Relaxed structures: amorphous SiO2/HfO2 with an oxide layer of 50% Ac and 50% Sm

Each slab has the added oxide between SiO2 below and HfO2 above. Learned potentials melted, quenched and relaxed it. DFT then relaxed only its middle, for up to 12 steps.

A slab (Ac4Hf24O108Si24Sm4), relaxed in r2SCAN:
164
Lattice="10.5 0 0 0 10.5 0 0 0 30" pbc="T T F"
O 2.17 0.05 5.435
O 9.89 1.242 5.394
O 4.675 0.869 5.46
O 7.197 1.579 5.637
O 4.207 8.718 5.797
O 5.341 3.475 5.915
Si 0.76 0.581 6.088
Si 3.661 10.243 6.065
Si 5.706 1.906 6.18
O 4.379 6.017 6.174
O 2.787 3.875 6.277
Si 8.631 1.666 6.388
Si 4.265 4.461 6.629
Si 4.683 7.5 6.787
O 0.191 9.733 6.794
O 0.354 4.46 6.945
O 1.183 1.843 7.013
O 8.65 3.185 6.977
O 6.298 7.531 7.049
Si 1.56 3.396 7.224
O 8.454 5.859 7.351
O 8.646 0.603 7.63
Si 9.352 4.511 7.58
O 3.704 10.429 7.69
O 5.608 1.663 7.797
Si 7.62 7.162 7.936
O 8.622 8.437 7.933
Si 9.533 9.768 7.937
O 3.813 7.754 8.143
O 4.452 4.374 8.254
Si 4.726 0.668 8.72
O 2.054 3.38 8.769
O 2.337 5.898 9.018
O 9.582 4.357 9.177
Si 3.116 4.488 9.205
O 5.567 9.992 9.402
O 10.235 10.038 9.392
O 7.183 6.725 9.486
Si 3.118 7.257 9.464
O 1.925 8.298 9.939
O 4.178 1.543 10.052
O 10.285 6.707 10.178
Si 9.879 5.179 10.511
O 4.19 7.049 10.594
O 3.323 4.325 10.756
O 5.948 4.632 10.853
Si 7 5.864 10.874
Si 0.823 7.701 10.933
Si 9.954 10.226 10.957
O 8.372 10.396 11.185
O 8.428 5.128 11.265
Ac 5.396 8.851 11.451
Si 4.711 1.498 11.611
O 6.365 1.46 11.604
Si 4.585 4.41 11.719
O 0.406 4.643 11.676
O 10.388 8.813 11.684
O 0.256 0.813 11.866
O 6.733 6.826 12.139
O 1.579 6.969 12.162
Si 7.575 0.732 12.351
O 4.42 2.909 12.41
O 4.219 0.292 12.531
O 8.657 1.85 12.893
O 4.381 5.414 12.903
Si 0.974 5.654 12.913
Si 10.249 1.41 13.324
Sm 8.879 4.162 13.546
O 7.186 10.148 13.464
O 10.073 6.119 13.601
O 4.58 8.01 13.736
O 0.405 2.762 13.822
O 1.991 5.219 14.04
O 6.763 4.531 14.054
Hf 5.775 6.328 14.05
Ac 9.51 8.384 14.329
O 10.13 0.358 14.558
Sm 3.176 3.339 14.651
O 7.478 7.33 14.742
O 5.038 2.125 15.295
Sm 3.142 7.13 15.291
Ac 5.322 10.108 15.25
O 8.436 3.305 15.486
O 4.573 4.829 15.464
Hf 6.365 3.564 15.854
O 0.965 7.79 15.936
O 5.314 7.182 16.022
O 3.315 9.259 16.1
Sm 9.768 1.964 16.537
O 1.573 2.857 16.454
O 9.237 6.782 16.641
Hf 7.138 7.158 16.724
Si 0.292 6.775 17.034
O 1.244 5.427 17.051
O 7.191 9.137 17.138
O 7.099 2.079 17.2
O 6.964 5.149 17.185
Si 1.383 3.888 17.691
Ac 1.835 9.676 17.915
O 10.16 0.387 18.228
O 10.37 3.573 18.287
O 0.503 7.476 18.494
O 5.364 0.252 18.689
O 5.307 3.772 18.753
O 2.451 3.683 18.864
O 6.137 7.238 18.865
Hf 6.466 2.005 19.025
Hf 6.852 9.305 19.111
Hf 6.845 5.191 19.181
O 2.532 0.854 19.498
O 8.664 5.844 19.646
O 3.375 8.777 19.598
O 7.74 0.601 19.78
O 7.79 3.428 19.787
O 8.596 8.712 19.825
Hf 9.694 0.203 20.144
O 3.211 5.831 20.087
Hf 9.714 3.889 20.205
Hf 3.911 3.986 20.172
Hf 9.993 7.299 20.236
Hf 4.075 0.178 20.292
Hf 4.464 7.284 20.272
O 5.099 2.038 20.706
O 10.432 2.047 20.726
O 5.605 5.449 20.786
O 0.35 5.477 20.803
O 0.408 9.123 20.753
O 5.627 9.059 20.804
O 4.272 0.294 22.405
O 9.522 0.291 22.399
O 4.281 3.787 22.404
O 9.532 3.78 22.4
O 4.274 7.296 22.408
O 9.525 7.29 22.401
O 1.55 0.291 22.599
O 6.8 0.29 22.601
O 1.559 3.788 22.593
O 6.808 3.789 22.592
O 1.552 7.29 22.6
O 6.8 7.291 22.602
Hf 0.437 2.04 22.885
Hf 5.687 2.041 22.888
Hf 0.443 5.536 22.884
Hf 5.692 5.538 22.889
Hf 0.437 9.041 22.886
Hf 5.685 9.042 22.893
Hf 3.02 0.292 23.989
Hf 8.273 0.289 23.986
Hf 3.024 3.788 23.987
Hf 8.276 3.785 23.984
Hf 3.023 7.29 23.99
Hf 8.275 7.288 23.986
O 1.873 2.044 24.414
O 4.316 2.041 24.362
O 7.125 2.042 24.413
O 9.566 2.035 24.358
O 1.879 5.538 24.413
O 4.319 5.539 24.358
O 7.131 5.537 24.413
O 9.57 5.535 24.352
O 1.873 9.041 24.413
O 4.314 9.046 24.366
O 7.126 9.04 24.416
O 9.566 9.04 24.356

A slab (Ac4Hf24O108Si24Sm4), relaxed in r2SCAN:
164
Lattice="10.5 0 0 0 10.5 0 0 0 30" pbc="T T F"
O 2.688 8.373 5.499
O 5.634 8.903 5.538
O 8.114 7.74 5.596
O 8.917 5.226 5.831
O 0.233 7.231 5.82
O 9.83 2.774 6.043
O 7.098 3.295 6.247
O 2.514 5.866 6.168
Si 4.132 8.754 6.2
O 1.936 1.716 6.319
Si 9.237 6.753 6.259
Si 1.753 7.309 6.346
Si 7.04 8.724 6.343
O 4.581 2.198 6.508
Si 8.638 3.799 6.544
O 4.945 4.82 6.489
O 7.721 10.191 6.562
O 3.812 10.216 6.808
O 10.269 0.332 6.915
Si 0.407 1.832 6.87
Si 5.612 3.394 6.912
Si 3.354 1.25 7.02
Si 3.883 5.871 7.064
O 4.424 7.41 7.089
Si 8.854 0.055 7.674
O 9.16 6.843 7.882
O 6.888 8.104 7.864
O 1.863 7.658 7.966
O 8.757 3.938 8.171
O 0.353 2.418 8.409
O 8.46 1.379 8.524
O 5.71 3.415 8.517
O 3.043 1.366 8.588
O 3.432 5.638 8.619
Si 8.254 7.881 8.736
O 9.001 9.326 8.719
Si 9.342 2.672 9.002
Si 2.546 6.866 9.244
O 3.454 8.01 9.978
Si 5.459 3.363 10.1
Si 3.351 1.215 10.161
O 8.1 7.253 10.194
O 1.467 6.308 10.298
O 4.393 10.483 10.342
O 4.092 2.613 10.558
O 9.27 2.844 10.603
O 5.514 4.881 10.658
O 6.671 2.593 10.796
O 5.96 8.486 10.772
Si 4.421 8.964 10.851
O 2.056 0.88 11.056
Si 7.231 7.775 11.438
Si 8.024 2.489 11.635
O 10.32 10.06 11.751
Si 1.199 6.115 11.88
O 8.031 0.926 12.05
Si 5.454 5.531 12.119
O 4.085 6.379 12.137
Si 1.093 0.469 12.329
O 10.176 6.118 12.37
O 6.758 6.521 12.382
O 8.112 8.76 12.356
O 4.034 8.91 12.447
O 1.836 4.749 12.494
Si 8.911 10.197 12.555
O 1.845 7.384 12.758
O 8.185 3.474 12.893
O 0.489 1.799 13.001
Si 3.443 7.551 13.087
Sm 10.413 3.895 13.418
O 5.41 4.548 13.376
O 1.791 10.123 13.513
O 9.161 10.184 14.138
Sm 3.217 4.505 14.326
Ac 10.148 7.789 14.321
O 3.784 7.071 14.579
Sm 7.305 4.742 14.69
O 4.019 2.555 15.078
O 9.417 5.393 15.099
O 1.226 3.41 15.186
Ac 2.149 0.994 15.428
O 7.121 2.686 15.459
O 1.346 7.577 15.928
Ac 8.54 0.839 16.197
Hf 5.382 2.818 16.401
O 2.892 5.175 16.38
O 5.777 4.797 16.526
O 3.62 9.254 16.54
Hf 3.223 7.066 16.626
O 9.061 8.774 16.553
O 6.163 8.68 16.822
O 0.296 0.571 16.881
O 5.499 0.769 16.928
Si 4.992 9.701 17.236
Ac 0.525 4.772 17.258
Sm 0.676 8.739 17.835
O 9.592 2.688 18.03
Hf 7.781 8.369 17.979
O 4.545 2.959 18.311
O 1.92 6.821 18.328
O 2.22 0.077 18.412
O 4.458 6.692 18.36
O 7.613 10.453 18.445
O 1.821 3.03 18.492
O 6.958 3.078 18.478
O 7.248 6.438 18.451
Hf 5.793 5.045 18.626
O 9.576 7.411 18.714
Hf 0.598 1.429 18.822
O 4.879 9.883 18.895
Hf 5.861 1.379 19.058
O 10.332 9.998 19.446
O 9.699 4.848 19.694
Hf 8.56 3.222 19.818
Hf 3.17 3.207 19.994
Hf 3.073 6.515 19.953
O 4.435 4.861 20.103
Hf 8.563 6.42 20.095
Hf 3.184 10.303 20.073
Hf 8.638 10.401 20.227
O 7.713 8.474 20.317
O 4.429 1.487 20.386
O 9.724 1.691 20.375
O 1.982 4.924 20.543
O 7.175 4.883 20.482
O 2.414 8.439 20.49
O 1.925 1.437 20.576
O 7.194 1.448 20.569
O 3.176 3.199 22.205
O 8.427 3.191 22.207
O 3.182 6.691 22.205
O 8.431 6.694 22.204
O 3.18 10.19 22.208
O 8.43 10.191 22.207
O 0.651 3.192 22.402
O 5.901 3.193 22.401
O 0.657 6.695 22.397
O 5.906 6.694 22.404
O 0.654 10.193 22.402
O 5.904 10.192 22.399
Hf 1.767 1.443 22.691
Hf 7.018 1.443 22.691
Hf 1.769 4.944 22.689
Hf 7.018 4.943 22.69
Hf 1.773 8.444 22.691
Hf 7.022 8.443 22.692
Hf 4.43 3.193 23.788
Hf 9.681 3.191 23.791
Hf 4.435 6.693 23.791
Hf 9.688 6.693 23.786
Hf 4.438 10.191 23.789
Hf 9.685 10.191 23.791
O 0.331 1.442 24.218
O 3.141 1.448 24.16
O 5.581 1.441 24.214
O 8.39 1.444 24.164
O 0.331 4.943 24.212
O 3.138 4.946 24.165
O 5.58 4.942 24.215
O 8.391 4.946 24.161
O 0.337 8.441 24.214
O 3.146 8.442 24.165
O 5.587 8.444 24.216
O 8.396 8.444 24.164

A slab (Ac4Hf24O108Si24Sm4), relaxed in r2SCAN:
164
Lattice="10.5 0 0 0 10.5 0 0 0 30" pbc="T T F"
O 8.064 9.692 5.32
O 6.904 7.275 5.562
O 8.141 2.042 5.762
O 1.685 6.778 5.831
O 9.667 7.594 5.836
O 1.143 9.414 5.825
O 4.306 6.373 5.958
Si 8.178 8.204 6.026
O 1.596 1.596 6.139
O 2.412 4.269 6.199
Si 8.206 0.493 6.315
Si 0.683 7.931 6.359
O 10.346 3.455 6.514
Si 2.838 5.842 6.485
Si 5.647 7.048 6.614
Si 0.858 0.258 6.707
O 9.749 0.4 6.829
Si 1.409 3.101 6.772
Si 8.802 3.103 6.838
O 8.108 4.556 7.013
O 5.395 8.51 7.343
O 6.993 0.261 7.41
O 7.948 8.412 7.646
O 6.148 6.028 7.762
O 0.767 7.976 7.989
O 2.857 6.079 8.079
Si 6.639 9.309 8.079
O 8.52 2.298 8.235
O 1.36 10.481 8.23
Si 7.375 5.182 8.33
O 1.627 2.932 8.359
Si 0.899 9.18 9.08
O 6.852 3.969 9.264
O 8.458 5.989 9.261
Si 7.816 2.722 9.631
Si 3.473 5.792 9.597
O 6.497 9.236 9.677
O 9.902 9.487 9.728
O 3.392 4.198 9.808
Si 2.054 3.312 9.858
O 4.983 6.184 10.061
O 6.929 1.565 10.282
O 0.836 4.247 10.353
O 1.705 9.023 10.391
O 4.095 8.863 10.557
O 8.955 3.121 10.708
O 2.584 6.637 10.679
Si 8.468 6.192 10.869
O 2.247 2.149 10.972
Si 5.605 9.034 11.033
Si 2.788 8.164 11.162
Si 9.317 9.226 11.196
O 8.582 7.766 11.251
Si 10.174 3.913 11.404
O 7.13 5.588 11.507
Si 5.6 6.155 11.601
O 9.625 5.421 11.739
O 8.397 10.448 11.741
Si 7.024 0.905 11.766
O 5.785 10.373 11.905
O 5.894 7.742 11.955
O 10.389 8.999 12.4
Si 1.749 2.067 12.543
O 0.288 2.909 12.546
O 4.817 5.289 12.649
O 2.491 8.48 12.716
O 1.476 0.479 12.782
O 7.105 1.945 12.963
Si 1.256 9.43 13.225
O 2.75 2.699 13.64
Ac 8.996 7.255 14.172
Ac 5.686 3.794 14.306
Ac 9.03 0.904 14.446
O 10.082 5.189 14.684
O 0.857 9.106 14.733
O 7.112 5.773 14.802
O 8.058 9.324 14.799
O 0.764 1.418 15.191
Hf 2.179 2.717 15.653
O 8.773 2.982 15.706
Si 9.788 4.261 15.929
O 6.66 1.085 16.136
O 3.82 3.865 16.294
O 2.933 1.21 16.627
O 0.708 3.771 16.611
O 6.389 4.007 16.684
Sm 1.274 10.229 16.704
Hf 7.139 5.99 16.766
O 5.725 7.444 16.798
O 8.605 7.443 16.764
Sm 7.399 9.415 16.97
O 9.409 0.334 17.149
O 9.032 4.964 17.224
Hf 7.525 2.337 17.325
O 3.197 8.957 17.756
Hf 4.664 4.141 18.111
Ac 4.569 0.647 18.326
Hf 4.429 7.632 18.406
O 7.28 0.613 18.699
O 5.998 2.697 18.739
O 6.21 5.669 18.661
Sm 9.944 7.332 18.671
O 1.138 5.923 18.774
O 0.649 9.407 18.831
O 0.775 1.83 18.89
Sm 10.438 4.005 18.856
O 5.739 9.046 18.927
O 3.709 5.693 18.953
O 8.701 2.576 19.143
Hf 9.652 0.449 19.237
O 3.419 2.915 19.171
O 8.57 8.976 19.267
O 8.92 5.697 19.872
O 3.148 0.359 20.217
O 3.331 7.771 20.29
Hf 2.059 2.067 20.41
Hf 7.148 2.083 20.445
Hf 2.204 6.003 20.395
Hf 1.946 9.262 20.426
Hf 7.1 5.732 20.471
Hf 7.062 9.463 20.456
O 1.226 4.031 20.821
O 8.479 0.544 20.901
O 5.858 0.587 20.944
O 0.817 7.497 20.913
O 0.695 0.445 20.981
O 6.308 3.962 20.985
O 6.356 7.53 20.959
O 2.022 2.265 22.59
O 7.277 2.261 22.598
O 2.026 5.76 22.59
O 7.277 5.755 22.595
O 2.022 9.258 22.589
O 7.271 9.264 22.597
O 4.747 2.261 22.783
O 9.998 2.265 22.794
O 4.75 5.761 22.791
O 9.998 5.764 22.786
O 4.746 9.264 22.792
O 9.992 9.261 22.781
Hf 0.607 0.511 23.07
Hf 5.862 0.513 23.081
Hf 0.613 4.015 23.075
Hf 5.864 4.01 23.078
Hf 0.611 7.514 23.071
Hf 5.86 7.512 23.078
Hf 3.274 2.26 24.174
Hf 8.525 2.262 24.184
Hf 3.274 5.76 24.177
Hf 8.527 5.761 24.179
Hf 3.271 9.261 24.176
Hf 8.525 9.26 24.178
O 1.975 0.511 24.542
O 1.979 7.513 24.547
O 7.231 7.511 24.548
O 4.416 0.515 24.602
O 7.228 0.515 24.557
O 9.67 0.507 24.598
O 1.976 4.016 24.552
O 4.418 4.007 24.597
O 7.228 4.011 24.556
O 9.672 4.016 24.603
O 4.42 7.51 24.602
O 9.673 7.514 24.599

A slab (Ac4Hf24O108Si24Sm4), relaxed in r2SCAN:
164
Lattice="10.5 0 0 0 10.5 0 0 0 30" pbc="T T F"
O 3.106 8.949 5.37
O 0.48 10.253 5.399
O 5.95 8.423 5.521
O 4.925 0.256 5.85
Si 4.584 9.181 6.047
O 8.492 9.428 5.957
O 8.967 1.576 6.099
Si 1.683 9.349 6.093
O 7.892 6.78 6.196
Si 9.61 0.079 6.277
Si 7.364 8.308 6.365
O 0.907 7.991 6.486
O 6.48 2.259 6.613
O 8.209 4.13 6.789
O 10.202 5.732 6.908
Si 8.014 2.541 7.021
Si 5.309 1.259 7.054
Si 8.597 5.654 7.14
O 3.987 2.076 7.423
O 2.145 10.183 7.404
Si 0.682 6.831 7.564
O 4.511 8.769 7.641
O 10.131 0.107 7.834
O 2.105 6.207 7.936
O 7.072 8.589 7.948
O 5.833 0.377 8.317
Si 1.116 0.447 8.398
O 1.533 2.036 8.383
O 8.243 2.182 8.593
Si 3.064 2.583 8.621
Si 5.747 9.278 8.587
O 3.358 4.165 8.688
O 8.265 6.064 8.689
O 0.012 7.313 8.969
Si 2.675 5.5 9.256
Si 9.175 6.89 9.79
O 1.187 10.424 9.932
O 3.599 1.996 10.043
O 5.555 8.535 9.984
Si 8.573 2.032 10.136
O 1.407 4.925 10.147
O 3.722 6.428 10.075
O 9.951 2.939 10.314
O 8.467 0.417 10.502
O 8.651 8.19 10.645
O 3.173 8.919 10.648
Si 4.309 7.8 10.729
O 7.41 2.789 10.94
Si 0.07 4.37 10.898
O 9.506 5.68 10.851
Si 2.022 9.878 11.212
Si 8.291 9.602 11.476
Si 3.694 1.932 11.665
O 2.686 0.643 12.026
O 5.259 1.7 12.113
O 4.869 7.47 12.216
O 1.095 8.948 12.153
O 6.843 9.3 12.191
Si 6.667 2.572 12.364
O 3.16 3.159 12.53
O 0.165 4.14 12.456
O 9.213 10.01 12.728
O 6.469 4.085 12.924
Si 5.98 8.271 13.163
O 7.528 1.712 13.386
Ac 8.64 5.307 13.505
O 1.459 6.763 13.721
Si 1.191 8.38 13.693
O 6.888 7.169 13.909
Ac 1.073 2.42 13.985
Ac 4.475 4.582 14.24
O 5.203 9.163 14.27
Si 9.347 9.845 14.344
O 10.192 8.433 14.397
O 2.275 9.229 14.45
Sm 6.194 0.627 14.774
O 2.068 4.452 14.771
O 9.653 3.701 14.917
O 10.2 0.537 14.985
O 4.926 2.397 15.137
Si 1.717 5.958 15.14
O 7.982 9.654 15.192
O 8.229 5.79 15.886
O 3.03 6.602 15.864
O 2.37 1.442 16.019
O 0.48 6.138 16.165
Sm 3.608 8.957 16.159
Sm 7.394 7.696 16.3
O 4.138 4.228 16.726
Hf 9.338 4.308 16.752
O 5.263 7.32 16.789
O 4.971 0.245 16.894
Hf 4.017 2.134 16.913
Sm 0.552 0.594 17.106
O 1.542 9.067 17.315
O 0.243 2.914 17.395
O 7.722 3.394 17.42
Hf 4.147 5.91 17.695
Hf 0.652 7.349 17.833
O 9.353 8.317 17.931
O 10.076 5.456 18.417
O 5.193 2.409 18.647
O 2.663 7.061 18.619
O 2.236 1.601 18.761
O 5.831 5.389 18.795
O 9.585 0.364 18.98
O 2.497 4.596 19.044
Hf 6.766 3.518 19.096
Hf 0.926 3.376 19.19
Ac 5.786 0.071 19.621
O 5.502 8.144 19.617
O 9.328 3.46 19.755
Hf 9.391 8.891 19.92
O 0.368 7.341 19.977
O 8.127 7.254 20.205
O 7.256 1.991 20.286
Hf 9.344 5.576 20.316
Hf 2.305 6.09 20.382
Hf 2.065 0.62 20.495
Hf 6.051 6.545 20.466
Hf 9.158 1.52 20.551
O 0.706 2.113 20.789
O 7.452 4.85 20.845
O 0.708 4.879 20.931
O 4.16 5.619 20.901
O 0.554 9.883 20.904
O 7.968 10.018 20.876
O 3.821 10.27 20.884
O 2.341 0.888 22.562
O 5.842 0.887 22.565
O 9.342 0.888 22.565
O 2.343 6.139 22.571
O 5.842 6.135 22.568
O 9.345 6.139 22.568
O 2.345 3.612 22.76
O 5.844 3.609 22.762
O 9.345 3.612 22.765
O 2.345 8.86 22.763
O 5.845 8.859 22.76
O 9.344 8.86 22.762
Hf 7.595 4.724 23.05
Hf 0.593 9.975 23.046
Hf 4.096 9.973 23.045
Hf 7.595 9.975 23.049
Hf 0.595 4.727 23.053
Hf 4.095 4.726 23.05
Hf 2.344 2.137 24.148
Hf 5.844 2.137 24.151
Hf 9.344 2.137 24.151
Hf 2.343 7.389 24.156
Hf 5.844 7.388 24.152
Hf 9.344 7.388 24.152
O 0.594 0.842 24.518
O 4.094 0.841 24.516
O 7.595 0.841 24.523
O 0.593 6.093 24.526
O 4.096 6.092 24.524
O 7.594 6.092 24.521
O 0.597 3.282 24.575
O 4.094 3.283 24.576
O 7.593 3.282 24.577
O 0.593 8.536 24.575
O 4.095 8.534 24.576
O 7.592 8.533 24.576

A slab (Ac4Hf24O108Si24Sm4), relaxed in r2SCAN:
164
Lattice="10.5 0 0 0 10.5 0 0 0 30" pbc="T T F"
O 5.563 3.87 5.396
O 8.309 4.967 5.41
O 2.836 3.386 5.63
O 0.028 6.51 5.67
O 0.514 9.245 5.785
O 0.252 3.848 5.893
O 1.137 1.319 6.088
Si 7.028 4.199 6.098
Si 9.777 5.136 6.132
O 6.629 0.207 6.29
O 9.182 0.542 6.309
O 7.637 2.713 6.306
Si 4.324 3.213 6.272
O 4.456 1.588 6.401
Si 1.472 2.885 6.367
O 4.326 9.26 6.449
Si 0.607 7.782 6.5
Si 0.201 0.11 6.621
Si 5.103 0.162 6.842
Si 7.81 1.194 6.806
O 2.194 7.564 6.818
O 6.644 5.121 7.393
Si 3.623 8.075 7.389
O 4.559 6.758 7.602
O 4.365 4.037 7.695
O 9.522 5.233 7.719
O 10.154 7.907 7.823
O 1.792 2.909 7.958
Si 5.218 5.362 8.161
O 0.399 10.289 8.242
O 5.194 0.178 8.45
O 7.838 1.337 8.408
O 3.38 8.829 8.814
Si 10.381 8.952 9.055
O 2.67 0.866 9.347
Si 9.513 4.994 9.339
Si 3.867 10.284 9.347
Si 1.608 2.109 9.351
O 8.867 9.326 9.514
O 0.018 1.816 9.591
Si 8.862 1.962 9.566
O 8.703 3.563 9.587
O 0.641 4.879 9.579
O 5.304 5.486 9.75
O 0.685 8.584 10.397
O 8.972 5.993 10.461
O 2.2 3.056 10.572
O 8.334 1.073 10.846
Si 1.666 4.606 10.769
O 2.868 5.693 10.787
Si 8.298 9.941 10.879
O 4.338 10.133 10.892
Si 4.457 5.976 11.047
O 6.863 9.276 11.17
O 4.807 7.545 11.34
Si 5.327 9.056 11.672
Si 0.466 9.227 11.909
O 1.358 0.005 12.114
O 0.782 4.582 12.145
O 9.309 9.459 12.091
O 4.874 5.049 12.265
O 7.359 4.225 12.702
Sm 8.92 5.705 12.72
Ac 3.24 1.061 13.111
O 0.802 8.112 13.065
Si 5.824 4.123 13.206
O 5.265 9.566 13.166
O 5.192 2.635 13.428
Si 1.038 3.982 13.691
O 1.05 2.389 13.962
O 2.428 4.531 14.234
O 10.13 4.579 14.326
Si 1.131 8.557 14.621
O 2.636 9.272 14.608
Ac 7.412 9.522 14.633
O 5.759 4.752 14.713
O 8.112 7.005 14.762
O 10.327 9.242 15.283
O 4.551 0.366 15.384
O 5.136 8.15 15.45
O 7.725 1.28 15.544
O 1.259 7.214 15.511
Si 4.021 9.333 15.576
Ac 9.691 2.684 15.923
Ac 5.76 2.543 16.044
Sm 2.577 5.537 16.146
Sm 6.313 6.27 16.151
Sm 9.681 7.219 16.479
O 7.777 4.291 16.774
O 0.801 4.456 16.889
O 4.51 4.777 17.009
O 7.788 8.688 17.076
O 3.46 9.169 17.088
O 6.034 0.591 18.484
O 9.58 3.043 18.508
O 10.358 8.129 18.45
O 5.988 3.263 18.65
O 9.512 5.688 18.63
O 6.305 5.883 18.629
O 2.411 0.598 18.732
O 2.647 3.338 18.718
O 2.48 5.842 18.661
O 9.54 0.198 18.8
Hf 7.856 4.36 18.804
Hf 7.637 9.715 18.78
Hf 4.227 9.95 18.765
Hf 0.79 4.357 18.87
Hf 4.321 4.522 18.982
O 5.696 8.638 19.267
Hf 0.935 9.637 19.259
O 2.862 8.692 19.583
O 8.016 8.216 20.095
Hf 9.515 1.744 20.185
Hf 2.575 1.943 20.247
Hf 6.056 1.868 20.218
Hf 9.655 7.037 20.18
Hf 2.408 6.953 20.316
Hf 6.293 7.019 20.258
O 0.757 2.922 20.38
O 7.832 2.956 20.351
O 4.343 3.068 20.538
O 7.7 0.449 20.649
O 4.318 0.498 20.633
O 4.35 6.001 20.587
O 0.776 5.645 20.651
O 7.879 5.71 20.699
O 0.739 8.225 20.746
O 0.773 0.457 20.759
O 2.551 1.615 22.357
O 6.056 1.612 22.356
O 9.554 1.616 22.357
O 2.56 6.865 22.37
O 6.059 6.864 22.37
O 9.561 6.869 22.376
O 2.555 4.338 22.561
O 6.058 4.337 22.559
O 9.557 4.341 22.565
O 2.559 9.585 22.554
O 6.057 9.583 22.555
O 9.558 9.588 22.562
Hf 0.809 0.203 22.838
Hf 4.308 0.201 22.836
Hf 7.806 0.201 22.84
Hf 0.808 5.456 22.858
Hf 4.307 5.453 22.85
Hf 7.807 5.455 22.855
Hf 2.554 2.863 23.945
Hf 6.055 2.863 23.943
Hf 9.554 2.863 23.946
Hf 2.561 8.118 23.952
Hf 6.058 8.117 23.953
Hf 9.56 8.12 23.959
O 0.803 1.568 24.314
O 4.306 1.57 24.308
O 7.804 1.568 24.313
O 0.815 6.822 24.333
O 4.311 6.822 24.325
O 7.808 6.822 24.33
O 0.805 4.01 24.379
O 4.305 4.011 24.374
O 7.804 4.01 24.378
O 0.812 9.266 24.372
O 4.309 9.267 24.373
O 7.806 9.265 24.374

A slab (Ac4Hf24O108Si24Sm4), relaxed in r2SCAN:
164
Lattice="10.5 0 0 0 10.5 0 0 0 30" pbc="T T F"
O 8.124 0.929 5.444
O 9.106 3.44 5.645
O 7.974 6.078 5.588
O 0.269 1.223 5.716
O 7.489 8.835 5.661
O 5.513 0.102 5.757
Si 9.298 1.867 6.082
Si 7.098 10.354 6.106
O 2.879 0.58 6.256
O 4.642 2.486 6.349
Si 7.268 7.373 6.341
Si 8.251 4.642 6.367
O 5.643 7.14 6.381
O 1.047 9.253 6.521
Si 1.318 0.357 6.636
Si 4.408 0.924 6.641
O 6.774 4.021 6.566
O 4.247 4.987 6.603
O 2.831 7.26 6.7
Si 5.257 3.793 7.035
Si 4.265 6.544 7.023
Si 1.547 7.996 7.427
O 7.22 0.104 7.718
O 9.171 1.807 7.702
O 0.276 7.023 7.71
O 9.016 5.047 7.756
O 8.074 7.434 7.775
O 4.71 0.629 8.231
O 1.049 0.831 8.173
Si 9.333 6.546 8.33
O 5.75 8.758 8.534
O 5.366 3.629 8.648
O 4.401 6.579 8.645
O 2.059 8.61 8.834
Si 6.03 10.327 8.771
Si 10.263 1.562 8.855
O 2.837 3.448 9.208
O 0.165 3.031 9.347
Si 5.186 7.702 9.622
Si 4.342 3.495 9.86
O 9.171 6.685 9.927
O 9.786 0.626 10.083
Si 1.491 3.47 10.132
O 6.355 0.218 10.296
Si 2.321 8.438 10.427
O 1.189 4.993 10.503
O 6.608 7.487 10.459
O 4.589 2.112 10.62
O 3.966 8.32 10.559
O 4.562 4.697 10.934
O 1.387 9.669 10.947
Si 8.202 7.518 10.991
Si 10.332 10.091 11.219
Si 5.942 1.469 11.278
O 9.148 8.917 11.315
O 1.685 7.276 11.355
O 7.123 2.508 11.481
O 1.476 2.562 11.49
Si 1.403 5.785 11.905
Ac 8.57 4.197 12.319
O 8.16 6.613 12.296
Si 4.273 4.893 12.533
O 0.136 0.482 12.59
O 5.296 0.945 12.689
O 2.709 5.231 12.675
Si 1.187 1.757 12.879
O 0.175 5.467 12.866
O 5.177 6.136 13.031
O 4.551 3.463 13.284
O 2.698 1.448 13.453
Si 4.305 1.863 13.588
O 6.388 8.577 13.88
O 0.366 2.566 13.984
Si 5.183 7.501 14.001
O 3.706 8.191 13.958
O 8.158 4.721 14.596
Ac 8.494 7.379 14.7
O 0.536 7.354 14.963
O 4.706 1.496 15.111
O 7.672 1.675 15.077
Hf 2.168 8.34 15.217
Ac 0.564 4.756 15.395
O 2.879 5.108 15.422
O 5.499 6.889 15.482
Hf 7.346 3.366 15.938
O 1.763 10.159 15.927
Sm 10.048 1.074 15.951
O 8.86 9.686 15.973
Ac 6.488 10.28 15.952
Hf 4.22 5.784 16.515
Sm 3.098 1.436 16.629
O 9.293 3.223 16.559
O 5.422 4.101 16.598
O 3.018 7.612 16.816
O 1.503 2.895 16.879
O 8.056 7.376 16.99
O 7.024 2.421 17.808
Hf 8.915 8.732 18.045
O 10.484 0.008 18.173
O 3.845 10.466 18.165
O 0.184 7.78 18.313
O 7.311 10.035 18.279
O 0.383 5.121 18.352
O 3.728 5.14 18.413
Sm 1.992 9.033 18.429
O 7.126 4.934 18.603
O 3.579 2.529 18.733
Hf 5.531 3.604 18.716
Hf 1.928 3.813 18.743
Sm 9.03 3.623 18.795
O 0.683 2.563 19.529
O 5.421 7.255 19.702
O 8.705 7.431 19.744
Hf 0.131 6.451 19.885
Hf 7.201 0.594 19.972
Hf 3.984 0.819 19.993
O 5.682 2.019 20.008
O 2.104 7.384 19.998
Hf 10.498 0.785 20.061
O 8.749 1.893 20.063
Hf 3.772 6.267 20.143
Hf 7.128 6.27 20.065
O 2 10.422 20.354
O 2.072 4.817 20.513
O 5.385 4.763 20.517
O 9.063 5.051 20.536
O 8.96 9.959 20.515
O 5.445 10.064 20.546
O 0.225 0.771 22.159
O 3.724 0.778 22.156
O 7.225 0.778 22.158
O 0.228 6.02 22.163
O 3.725 6.029 22.16
O 7.224 6.03 22.163
O 0.225 8.745 22.344
O 0.227 3.495 22.353
O 3.726 3.503 22.356
O 7.229 3.504 22.351
O 3.726 8.751 22.358
O 7.224 8.752 22.356
Hf 1.975 4.616 22.645
Hf 5.477 4.62 22.641
Hf 8.979 4.618 22.645
Hf 1.974 9.865 22.637
Hf 5.475 9.868 22.643
Hf 8.976 9.867 22.638
Hf 0.225 2.027 23.744
Hf 3.724 2.03 23.741
Hf 7.226 2.034 23.74
Hf 0.225 7.282 23.742
Hf 3.725 7.28 23.747
Hf 7.225 7.283 23.747
O 1.974 0.735 24.109
O 5.472 0.74 24.112
O 8.974 0.737 24.111
O 1.978 5.987 24.117
O 5.473 5.989 24.115
O 8.976 5.989 24.116
O 1.973 3.177 24.174
O 5.478 3.18 24.166
O 8.976 3.179 24.171
O 1.97 8.43 24.168
O 5.476 8.431 24.175
O 8.979 8.432 24.167
